Relaxed point defects in FeCoSc (Imma)

Each is one defect in a periodic cell, named by the atoms that it adds and removes. Nearby atoms may have rearranged, and its site needn't be the most stable one. Unless it was free, the lattice is the bulk crystal's, which may come from another functional.

One Sc vacancy (Co16Fe16Sc15, net moment 50.8 μB), relaxed in r2SCAN:
47
Lattice="-4.9989 -5.0204 6.8067 -4.9989 5.0204 6.8067 -4.9989 5.0204 -6.8067" pbc="T T T"
Fe -7.497 2.51 -3.404
Fe -2.501 2.51 -3.404
Sc -4.999 4.022 -2.744
Co -8.746 1.255 -1.688
Co -6.252 1.255 -1.697
Co -3.745 1.255 -1.697
Co -1.252 1.255 -1.688
Co -6.279 6.276 -1.695
Sc -7.474 3.76 -0.84
Fe -4.999 2.513 -0.023
Sc -7.498 6.276 0.841
Sc -7.647 1.255 0.927
Sc -2.351 1.255 0.927
Co -8.732 3.788 1.675
Co -6.244 3.769 1.694
Co -3.754 3.769 1.694
Co -8.732 8.763 1.675
Sc -4.999 1.255 2.53
Sc -9.998 6.276 2.629
Fe -7.467 -0.005 3.402
Fe -2.531 -0.005 3.402
Fe -7.467 2.515 3.402
Fe -2.531 2.515 3.402
Fe -12.496 5.02 3.403
Fe -7.5 5.02 3.403
Sc -9.998 3.508 4.063
Sc -4.999 -1.251 4.232
Sc -4.999 3.762 4.232
Co -8.718 1.255 5.111
Co -6.238 1.255 5.101
Co -3.76 1.255 5.101
Sc -7.523 -1.26 5.967
Sc -12.473 3.77 5.967
Sc -7.523 3.77 5.967
Fe -4.999 -2.483 6.799
Fe -9.998 0.005 6.799
Fe -4.999 0.006 6.805
Fe -9.998 2.506 6.799
Fe -4.999 2.505 6.805
Fe -9.998 5.017 6.784
Fe -4.999 4.993 6.799
Sc -7.499 1.255 7.647
Co -6.265 -1.233 8.482
Co -6.265 3.743 8.482
Co -11.243 3.762 8.501
Co -8.753 3.762 8.501
Sc -9.998 1.255 9.391

One Fe vacancy (Co16Fe15Sc16, net moment 47.1 μB), relaxed in r2SCAN:
47
Lattice="-4.9989 -5.0204 6.8067 -4.9989 5.0204 6.8067 -4.9989 5.0204 -6.8067" pbc="T T T"
Fe -2.499 2.51 -3.403
Sc -4.999 3.763 -2.559
Co -8.749 6.288 -1.696
Co -6.247 6.274 -1.709
Sc -7.497 3.766 -0.827
Fe -4.999 0 0
Fe -4.999 2.508 0
Fe -4.999 5.02 0
Fe -9.998 7.508 0.027
Sc -7.473 1.26 0.82
Sc -2.524 1.26 0.82
Sc -7.497 6.275 0.827
Co -6.258 -1.249 1.703
Co -3.74 -1.249 1.703
Co -8.749 3.753 1.696
Co -6.247 3.767 1.709
Co -3.751 3.767 1.709
Co -11.197 8.755 1.715
Co -8.798 8.755 1.715
Sc -9.998 1.223 2.544
Sc -4.999 1.276 2.585
Sc -9.998 6.263 2.586
Fe -2.499 -2.51 3.403
Fe -7.507 0.006 3.389
Fe -2.491 0.006 3.389
Fe -7.498 2.51 3.403
Fe -2.499 2.51 3.403
Fe -12.506 5.014 3.418
Fe -7.49 5.014 3.418
Sc -4.999 -1.242 4.22
Sc -9.998 3.745 4.222
Sc -4.999 3.798 4.263
Co -6.198 -3.735 5.091
Co -3.8 -3.735 5.091
Co -8.75 1.253 5.098
Co -6.247 1.268 5.111
Co -11.257 6.27 5.103
Co -8.739 6.27 5.103
Sc -7.5 -1.254 5.98
Sc -12.472 3.761 5.987
Sc -7.523 3.761 5.987
Fe -4.999 -2.488 6.78
Fe -4.999 0 6.807
Fe -9.998 2.512 6.806
Sc -7.5 1.254 7.633
Co -6.247 -1.268 8.502
Sc -9.998 1.257 9.366

One Co vacancy (Co15Fe16Sc16, net moment 47.8 μB), relaxed in r2SCAN:
47
Lattice="-4.9989 -5.0204 6.8067 -4.9989 5.0204 6.8067 -4.9989 5.0204 -6.8067" pbc="T T T"
Fe -4.998 5.019 -6.8
Fe -7.502 5.022 -3.396
Fe -7.502 7.529 -3.396
Sc -5.012 3.742 -2.587
Co -6.25 1.255 -1.697
Co -3.749 1.255 -1.702
Sc -7.5 3.767 -0.832
Fe -9.997 2.511 0.007
Fe -4.999 2.516 -0.003
Fe -5.031 5.03 -0.014
Sc -7.507 1.255 0.846
Sc -2.502 1.255 0.84
Sc -7.497 6.276 0.82
Co -6.249 -1.255 1.702
Co -1.25 -1.255 1.702
Co -8.747 -1.249 1.714
Co -8.747 3.759 1.714
Co -6.249 3.765 1.702
Sc -10.014 1.255 2.582
Sc -5 1.255 2.583
Sc -9.995 6.276 2.564
Fe -7.499 -2.504 3.407
Fe -7.466 0.009 3.418
Fe -7.466 2.501 3.418
Fe -7.499 5.015 3.407
Sc -4.997 -1.254 4.235
Sc -10.011 3.789 4.22
Sc -4.997 3.764 4.235
Co -3.749 -3.765 5.105
Co -11.214 1.255 5.102
Co -6.282 1.255 5.108
Co -3.749 1.255 5.105
Sc -7.485 -1.279 5.99
Sc -12.499 3.764 5.975
Sc -7.485 3.789 5.99
Fe -4.996 0.001 6.799
Fe -10.03 2.501 6.793
Fe -4.996 2.509 6.799
Fe -9.998 5.015 6.803
Sc -7.483 1.255 7.628
Co -6.249 -1.255 8.508
Co -8.749 -1.249 8.496
Co -8.749 3.759 8.496
Sc -9.99 1.255 9.364
Fe -7.499 -0.001 10.203
Fe -7.499 2.511 10.203
Co -11.246 1.255 11.907
